Relaxed structures from a DFT study of gaseous Nb(OMe); name: methoxoniobium

They can include metastable forms and fragments. An ion may have rearranged or come apart. Learned potentials proposed many of the starting structures.

The neutral form of Nb(OMe) (1 C, 3 H, 1 Nb and 1 O atoms, quintet), relaxed in ωB97X-D3(BJ):
6
pbc="F F F"
Nb -1.43 0.764 -1.881
C 0.325 -0.185 0.391
O -0.694 0.634 -0.139
H -0.078 -0.792 1.209
H 0.745 -0.86 -0.366
H 1.133 0.439 0.785

The cation of Nb(OMe) (1 C, 3 H, 1 Nb and 1 O atoms, charge +1, quartet), relaxed in ωB97X-D3(BJ):
6
pbc="F F F"
Nb -1.667 1.061 -1.69
C 0.39 -0.248 0.395
O -0.533 0.338 -0.541
H -0.191 -0.707 1.193
H 0.978 -0.993 -0.139
H 1.024 0.549 0.781

The anion of Nb(OMe) (1 C, 3 H, 1 Nb and 1 O atoms, charge -1, quartet), relaxed in ωB97X-D3(BJ):
6
pbc="F F F"
Nb -1.398 1.293 -1.594
C 0.309 -0.254 0.347
O -0.685 -0.247 -0.636
H -0.08 -0.675 1.287
H 1.163 -0.871 0.029
H 0.69 0.754 0.566
